Relaxed structures: R-3m Sb(0001) on Pm-3m NiAl(110)

10 cells of Sb(0001) on 14 of NiAl(110), with [2-1-10] along [2-21]; the film is strained by +0.8% and −1.2% in the plane and +0.3% along its normal. The learned potential PET-MAD placed the film on the substrate, for up to three pairs of terminations. DFT then relaxed up to 6 Å on each side of the interface, with the rest of the substrate held and the rest of the film rigid, and the same atoms of each slab alone.

The strained slab of R-3m Sb(0001) alone (Sb80), relaxed in r2SCAN+rVV10:
80
Lattice="2.8572 8.0815 0 -17.1435 8.0815 0 0 0 26.88" pbc="T T F"
Sb -2.848 2.042 6.948
Sb -1.419 6.082 6.947
Sb -12.85 7.7 6.947
Sb -15.707 10.931 6.947
Sb -11.422 11.74 6.948
Sb -7.137 12.548 6.949
Sb -14.278 14.972 6.948
Sb -5.706 5.274 6.951
Sb -8.566 8.508 6.95
Sb -4.277 9.315 6.951
Sb -0.475 1.245 8.474
Sb -7.621 3.67 8.474
Sb -3.332 4.478 8.473
Sb 0.953 5.285 8.473
Sb -10.479 6.902 8.474
Sb -6.192 7.711 8.474
Sb -1.903 8.517 8.473
Sb -13.334 10.135 8.473
Sb -9.049 10.944 8.475
Sb -11.904 14.175 8.474
Sb -5.264 2.887 10.795
Sb -0.978 3.695 10.796
Sb -8.122 6.12 10.796
Sb -3.835 6.928 10.795
Sb 0.451 7.736 10.796
Sb -15.264 8.544 10.796
Sb -10.979 9.352 10.796
Sb -6.693 10.161 10.796
Sb -13.836 12.585 10.796
Sb -9.55 13.393 10.796
Sb -2.895 2.095 12.313
Sb -5.752 5.327 12.313
Sb -1.466 6.135 12.313
Sb -12.895 7.752 12.313
Sb -8.61 8.56 12.313
Sb -4.324 9.368 12.313
Sb -15.753 10.984 12.313
Sb -11.467 11.793 12.313
Sb -7.181 12.601 12.313
Sb -14.324 15.025 12.313
Sb -0.511 1.279 14.579
Sb -7.654 3.703 14.579
Sb -3.369 4.511 14.579
Sb 0.917 5.32 14.579
Sb -10.512 6.936 14.579
Sb -6.226 7.744 14.579
Sb -1.94 8.552 14.579
Sb -13.369 10.169 14.579
Sb -9.083 10.977 14.579
Sb -11.94 14.209 14.579
Sb -5.274 2.909 16.074
Sb -0.988 3.717 16.074
Sb -8.132 6.142 16.074
Sb -3.846 6.95 16.074
Sb 0.44 7.758 16.074
Sb -15.275 8.566 16.074
Sb -10.989 9.374 16.074
Sb -6.703 10.182 16.074
Sb -13.846 12.607 16.074
Sb -9.56 13.415 16.074
Sb -2.907 2.12 18.401
Sb -5.764 5.353 18.401
Sb -1.478 6.161 18.401
Sb -12.907 7.777 18.401
Sb -8.621 8.586 18.401
Sb -4.335 9.394 18.401
Sb -15.764 11.01 18.401
Sb -11.479 11.818 18.401
Sb -7.193 12.626 18.401
Sb -14.336 15.051 18.401
Sb -0.532 1.32 19.907
Sb -7.675 3.745 19.907
Sb -3.389 4.553 19.907
Sb 0.897 5.361 19.907
Sb -10.532 6.977 19.907
Sb -6.246 7.785 19.907
Sb -1.96 8.594 19.907
Sb -13.389 10.21 19.907
Sb -9.103 11.018 19.907
Sb -11.961 14.251 19.907
